Relaxed structures: In0.1875Al0.8125As0.6875P0.3125/InP on InP(001)

Each layer is strained to the substrate's lattice, and an alloy is one quasirandom cell.

Bulk In0.1875Al0.8125As0.6875P0.3125, strained in its (001) plane (13 Al, 11 As, 3 In and 5 P atoms), relaxed in r2SCAN+rVV10:
32
Lattice="8.3226 0 0 0 8.3226 0 0 0 10.903" pbc="T T T"
Al 4.184 4.167 0.637
In 8.264 0.021 0.687
Al 8.298 4.133 0.661
Al 4.229 8.313 0.665
As 2.098 4.15 1.982
As 6.223 4.167 2.02
As 2.186 0.006 2.084
P 6.136 8.32 2.111
Al 2.115 2.112 3.403
Al 6.202 2.063 3.364
Al 2.111 6.207 3.386
Al 6.21 6.263 3.35
As 8.306 2.176 4.686
As 8.299 6.147 4.658
As 4.174 2.09 4.794
As 4.187 6.231 4.768
Al 4.226 4.169 6.147
Al 8.25 4.178 6.146
Al 4.184 8.314 6.134
In 8.299 8.308 6.138
As 2.094 4.256 7.414
P 6.219 4.158 7.51
As 2.184 8.231 7.537
As 6.137 0.011 7.629
In 2.114 2.116 8.934
Al 6.209 2.159 8.904
Al 2.162 6.21 8.908
Al 6.171 6.171 8.865
As 8.314 6.142 10.135
P 8.21 2.181 10.215
P 4.278 2.092 10.326
P 4.183 6.224 10.251

A superlattice of the two layers (20 Al, 18 As, 28 In and 30 P atoms), relaxed in r2SCAN:
96
Lattice="8.3226 0 0 0 8.3226 0 0 0 34.0238" pbc="T T T"
Al 4.164 4.158 0.635
Al 4.199 0.004 0.711
In 8.295 0.004 0.711
Al 0 4.159 0.652
As 2.098 4.16 2.005
As 6.227 4.154 1.991
As 2.181 0.003 2.144
P 6.143 0.009 2.108
Al 6.207 6.257 3.333
Al 2.108 2.122 3.425
Al 6.209 2.067 3.366
Al 2.113 6.202 3.419
As 8.301 2.179 4.704
As 8.287 6.143 4.664
As 4.179 2.093 4.797
As 4.198 6.23 4.776
Al 4.188 8.316 6.137
In 8.295 8.305 6.146
Al 4.23 4.168 6.151
Al 8.244 4.18 6.155
As 2.094 4.257 7.414
P 6.217 4.157 7.515
As 2.187 8.231 7.542
As 6.134 0.012 7.638
In 2.116 2.119 8.938
Al 6.206 2.163 8.91
Al 2.164 6.205 8.911
Al 6.168 6.167 8.866
As 8.311 6.138 10.128
P 8.207 2.184 10.214
P 4.281 2.101 10.336
P 4.185 6.214 10.254
In 8.254 0.016 11.576
Al 8.294 4.134 11.564
Al 4.188 4.169 11.569
Al 4.234 8.309 11.554
As 2.186 0.004 12.945
As 2.08 4.152 12.896
As 6.24 4.173 12.953
P 6.13 8.31 13.008
Al 6.211 2.045 14.268
Al 2.102 2.087 14.281
Al 2.093 6.231 14.27
Al 6.221 6.276 14.286
As 4.16 2.088 15.637
As 8.316 2.064 15.578
As 4.153 6.232 15.631
As 0 6.256 15.59
In 0.005 0.002 17.195
In 4.165 4.162 17.224
In 8.315 4.157 17.166
In 4.153 8.32 17.208
P 2.075 0.001 18.68
P 2.064 4.159 18.663
P 6.255 4.161 18.673
P 6.244 8.321 18.668
In 2.075 2.085 20.147
In 6.246 2.078 20.144
In 2.074 6.237 20.145
In 6.247 6.243 20.145
P 4.161 2.083 21.614
P 8.321 2.081 21.622
P -0.001 6.241 21.623
P 4.161 6.239 21.613
In 0 0 23.091
In 4.162 0 23.086
In -0.001 4.161 23.095
In 4.162 4.161 23.092
P 2.08 0 24.56
P 6.243 0 24.562
P 2.081 4.161 24.567
P 6.242 4.161 24.568
In 2.079 2.077 26.037
In 6.246 2.078 26.039
In 2.079 6.245 26.036
In 6.246 6.245 26.038
P 0.002 2.08 27.518
P 4.161 2.071 27.504
P 0.002 6.243 27.517
P 4.162 6.252 27.502
In 0.001 0 28.993
In 4.163 -0.001 28.99
In 0.006 4.162 28.993
In 4.158 4.163 28.953
P 6.223 4.163 30.434
P 6.243 -0.001 30.468
P 2.104 4.164 30.45
P 2.083 8.321 30.468
In 2.105 2.086 31.928
In 6.223 2.097 31.919
In 2.104 6.237 31.935
In 6.224 6.227 31.923
P 4.168 2.064 33.45
P 8.322 2.174 33.365
P 8.32 6.15 33.373
P 4.17 6.259 33.457
